Relaxed structures from a DFT study of Mo(CO)3 adsorbed on Si-terminated Mo5Si3(110)

They can include metastable forms and reference structures, such as a clean host or a free molecule. Learned potentials proposed many of the starting structures, and made any amorphous part.

A slab (C3Mo31O3Si24), relaxed in rev-vdW-DF2 with the first 21 atoms held:
61
Lattice="10.0396 0 0 -0.743 10.012 0 0 0 25" pbc="T T F"
Si 9.141 0.834 6
Si 7.344 2.503 6
Si 5.547 4.172 6
Si 3.75 5.84 6
Si 1.953 7.509 6
Si 0.156 9.178 6
Mo 6.842 0.161 7.01
Mo 1.4 1.508 7.01
Mo 3.248 3.498 7.01
Mo 7.846 4.845 7.01
Mo -0.346 6.835 7.01
Mo 4.251 8.183 7.01
Si 4.121 0.834 7.129
Si 0.527 4.172 7.129
Si 6.973 7.509 7.129
Mo 8.93 2.409 8.058
Mo 5.758 2.597 8.058
Mo 5.335 5.746 8.058
Mo 2.164 5.935 8.058
Mo 1.741 9.083 8.058
Mo 8.61 9.272 8.058
Mo 5.005 0.012 9.445
Si 0.775 0.824 9.398
Si 7.477 0.817 9.405
Mo 3.219 1.661 9.396
Mo 1.397 3.353 9.422
Si 3.871 4.173 9.37
Si 7.227 4.178 9.374
Mo -0.357 4.995 9.425
Mo 7.854 6.692 9.415
Si 0.29 7.519 9.38
Si 3.625 7.523 9.405
Mo 6.084 8.327 9.432
Mo 8.942 2.403 10.738
Mo 5.765 2.613 10.722
Mo 5.324 5.776 10.741
Mo 2.169 5.912 10.72
Mo 1.727 9.074 10.785
Mo 8.58 9.263 10.763
Si 4.093 0.965 11.703
Mo 3.215 3.527 11.716
Mo 7.826 4.836 11.737
Mo -0.379 6.811 11.72
Mo 6.833 0.177 11.849
Mo 1.378 1.519 11.772
Si 0.511 4.17 11.836
Si 6.991 7.474 11.793
Mo 4.244 8.178 11.867
Si 9.127 0.845 12.806
Si 7.326 2.527 12.766
Si 5.528 4.172 12.762
Si 3.743 5.823 12.804
Si 1.855 7.419 12.798
Si 0.07 9.101 12.854
C 4.74 9.465 13.418
Mo 2.341 9.75 13.677
O 4.433 9.808 14.57
C 2.409 1.358 14.677
O 2.008 2.226 15.331
C 1.813 8.675 15.311
O 1.522 8.092 16.264

A slab (C3Mo31O3Si24), relaxed in rev-vdW-DF2 with the first 21 atoms held:
61
Lattice="10.0396 0 0 -0.743 10.012 0 0 0 25" pbc="T T F"
Si 9.141 0.834 6
Si 7.344 2.503 6
Si 5.547 4.172 6
Si 3.75 5.84 6
Si 1.953 7.509 6
Si 0.156 9.178 6
Mo 6.842 0.161 7.01
Mo 1.4 1.508 7.01
Mo 3.248 3.498 7.01
Mo 7.846 4.845 7.01
Mo -0.346 6.835 7.01
Mo 4.251 8.183 7.01
Si 4.121 0.834 7.129
Si 0.527 4.172 7.129
Si 6.973 7.509 7.129
Mo 8.93 2.409 8.058
Mo 5.758 2.597 8.058
Mo 5.335 5.746 8.058
Mo 2.164 5.935 8.058
Mo 1.741 9.083 8.058
Mo 8.61 9.272 8.058
Mo 5.011 0.016 9.422
Si 0.779 0.832 9.377
Si 7.456 0.853 9.389
Mo 3.24 1.658 9.427
Mo 1.41 3.356 9.431
Si 3.89 4.161 9.382
Si 7.209 4.156 9.379
Mo -0.356 4.984 9.428
Mo 7.851 6.684 9.428
Si 0.273 7.496 9.373
Si 3.628 7.51 9.363
Mo 6.1 8.329 9.43
Mo 8.969 2.417 10.732
Mo 5.352 5.785 10.732
Mo 2.162 5.903 10.715
Mo 1.735 9.071 10.722
Mo 8.578 9.257 10.729
Mo 5.756 2.614 10.786
Mo 6.856 0.126 11.743
Mo 1.396 1.53 11.733
Mo 3.231 3.507 11.741
Mo 7.873 4.862 11.717
Mo -0.328 6.847 11.739
Mo 4.285 8.168 11.697
Si 4.085 0.759 11.769
Si 0.533 4.18 11.857
Si 6.989 7.505 11.863
Si 1.96 7.504 12.748
Si 9.143 0.827 12.781
Si 7.377 2.55 12.795
Si 5.623 4.315 12.83
Si 3.74 5.862 12.774
Si 0.159 9.181 12.759
Mo 5.043 1.993 13.744
C 4.745 0.247 14.697
C 3.501 2.78 14.753
C 6.194 2.488 15.32
O 3.789 9.296 15.304
O 2.681 3.254 15.419
O 6.819 2.743 16.258

A slab (C3Mo31O3Si24), relaxed in rev-vdW-DF2 with the first 21 atoms held:
61
Lattice="10.0396 0 0 -0.743 10.012 0 0 0 25" pbc="T T F"
Si 9.141 0.834 6
Si 7.344 2.503 6
Si 5.547 4.172 6
Si 3.75 5.84 6
Si 1.953 7.509 6
Si 0.156 9.178 6
Mo 6.842 0.161 7.01
Mo 1.4 1.508 7.01
Mo 3.248 3.498 7.01
Mo 7.846 4.845 7.01
Mo -0.346 6.835 7.01
Mo 4.251 8.183 7.01
Si 4.121 0.834 7.129
Si 0.527 4.172 7.129
Si 6.973 7.509 7.129
Mo 8.93 2.409 8.058
Mo 5.758 2.597 8.058
Mo 5.335 5.746 8.058
Mo 2.164 5.935 8.058
Mo 1.741 9.083 8.058
Mo 8.61 9.272 8.058
Mo 5.004 0.018 9.431
Si 0.764 0.819 9.379
Si 7.484 0.824 9.382
Mo 3.239 1.646 9.428
Mo 1.406 3.347 9.428
Si 3.866 4.159 9.372
Si 7.222 4.173 9.363
Mo -0.346 4.992 9.43
Mo 7.862 6.691 9.422
Si 0.268 7.527 9.389
Si 3.63 7.507 9.376
Mo 6.091 8.333 9.427
Mo 8.946 2.448 10.732
Mo 5.757 2.565 10.715
Mo 5.328 5.733 10.721
Mo 2.132 5.92 10.729
Mo 1.781 9.092 10.732
Mo 8.609 9.289 10.785
Mo 6.826 0.169 11.743
Mo 1.428 1.526 11.717
Mo 3.266 3.51 11.739
Mo 7.879 4.83 11.698
Mo -0.333 6.802 11.744
Mo 4.247 8.204 11.731
Si 6.935 7.433 11.768
Si 4.127 0.842 11.857
Si 0.543 4.168 11.862
Si 5.555 4.167 12.748
Si 9.218 0.977 12.828
Si 7.334 2.524 12.775
Si 3.753 5.844 12.759
Si 1.955 7.501 12.781
Si 0.193 9.227 12.796
Mo 7.9 8.667 13.742
C 7.646 6.917 14.7
C 6.339 9.422 14.747
O 7.46 5.951 15.311
C 9.033 9.199 15.319
O 5.508 9.878 15.413
O -0.392 9.475 16.258

A slab (C3Mo31O3Si24), relaxed in rev-vdW-DF2 with the first 21 atoms held:
61
Lattice="10.0396 0 0 -0.743 10.012 0 0 0 25" pbc="T T F"
Si 9.141 0.834 6
Si 7.344 2.503 6
Si 5.547 4.172 6
Si 3.75 5.84 6
Si 1.953 7.509 6
Si 0.156 9.178 6
Mo 6.842 0.161 7.01
Mo 1.4 1.508 7.01
Mo 3.248 3.498 7.01
Mo 7.846 4.845 7.01
Mo -0.346 6.835 7.01
Mo 4.251 8.183 7.01
Si 4.121 0.834 7.129
Si 0.527 4.172 7.129
Si 6.973 7.509 7.129
Mo 8.93 2.409 8.058
Mo 5.758 2.597 8.058
Mo 5.335 5.746 8.058
Mo 2.164 5.935 8.058
Mo 1.741 9.083 8.058
Mo 8.61 9.272 8.058
Mo 5.008 0.016 9.427
Si 0.775 0.836 9.363
Si 7.456 0.85 9.381
Mo 3.239 1.661 9.422
Mo 1.41 3.362 9.43
Si 3.893 4.162 9.389
Si 7.205 4.16 9.379
Mo -0.36 4.987 9.428
Mo 7.848 6.689 9.428
Si 0.267 7.501 9.373
Si 3.624 7.513 9.377
Mo 6.093 8.329 9.431
Mo 8.967 2.428 10.732
Mo 5.341 5.786 10.733
Mo 2.152 5.902 10.729
Mo 1.73 9.076 10.722
Mo 8.578 9.268 10.715
Mo 5.775 2.597 10.786
Mo 6.853 0.144 11.74
Mo 1.383 1.54 11.697
Mo 3.212 3.509 11.743
Mo 7.861 4.874 11.717
Mo -0.336 6.854 11.739
Mo 4.273 8.18 11.733
Si 4.049 0.793 11.769
Si 0.522 4.187 11.862
Si 6.98 7.515 11.857
Si 0.15 9.185 12.748
Si 9.164 0.826 12.774
Si 7.482 2.59 12.83
Si 5.591 4.207 12.796
Si 3.742 5.842 12.781
Si 1.956 7.512 12.759
Mo 5.21 1.838 13.745
C 3.492 1.407 14.7
C 6.114 0.362 14.752
O 2.549 1.12 15.307
C 5.617 3.022 15.321
O 5.908 9.593 15.418
O 5.825 3.664 16.259

A slab (C3Mo31O3Si24), relaxed in rev-vdW-DF2 with the first 21 atoms held:
61
Lattice="10.0396 0 0 -0.743 10.012 0 0 0 25" pbc="T T F"
Si 9.141 0.834 6
Si 7.344 2.503 6
Si 5.547 4.172 6
Si 3.75 5.84 6
Si 1.953 7.509 6
Si 0.156 9.178 6
Mo 6.842 0.161 7.01
Mo 1.4 1.508 7.01
Mo 3.248 3.498 7.01
Mo 7.846 4.845 7.01
Mo -0.346 6.835 7.01
Mo 4.251 8.183 7.01
Si 4.121 0.834 7.129
Si 0.527 4.172 7.129
Si 6.973 7.509 7.129
Mo 8.93 2.409 8.058
Mo 5.758 2.597 8.058
Mo 5.335 5.746 8.058
Mo 2.164 5.935 8.058
Mo 1.741 9.083 8.058
Mo 8.61 9.272 8.058
Mo 5.007 0.004 9.449
Si 0.78 0.82 9.365
Si 7.478 0.816 9.39
Mo 3.245 1.645 9.423
Mo 1.411 3.344 9.427
Si 3.874 4.17 9.373
Si 7.215 4.168 9.368
Mo -0.348 4.986 9.423
Mo 7.865 6.67 9.397
Si 0.273 7.524 9.386
Si 3.626 7.518 9.377
Mo 6.089 8.316 9.465
Mo 8.936 2.439 10.726
Mo 5.757 2.57 10.731
Mo 2.135 5.934 10.699
Mo 8.633 9.284 10.737
Mo 5.311 5.756 10.761
Mo 1.782 9.072 10.781
Mo 1.417 1.516 11.695
Mo 3.255 3.489 11.721
Mo 7.853 4.817 11.712
Mo -0.357 6.795 11.731
Mo 6.836 0.206 11.777
Si 4.106 0.862 11.835
Si 0.537 4.168 11.85
Si 7.017 7.393 11.768
Mo 4.199 8.171 11.833
Si 9.216 0.911 12.798
Si 7.33 2.521 12.802
Si 5.541 4.171 12.768
Si 3.673 5.773 12.772
Si 1.899 7.422 12.812
Si 0.213 9.213 12.828
C 5.865 8.749 13.386
Mo 7.94 8.685 13.702
O 4.801 8.34 13.914
C 8.573 7.178 14.907
C 7.415 9.569 15.443
O 8.93 6.359 15.641
O 7.815 0.058 16.423
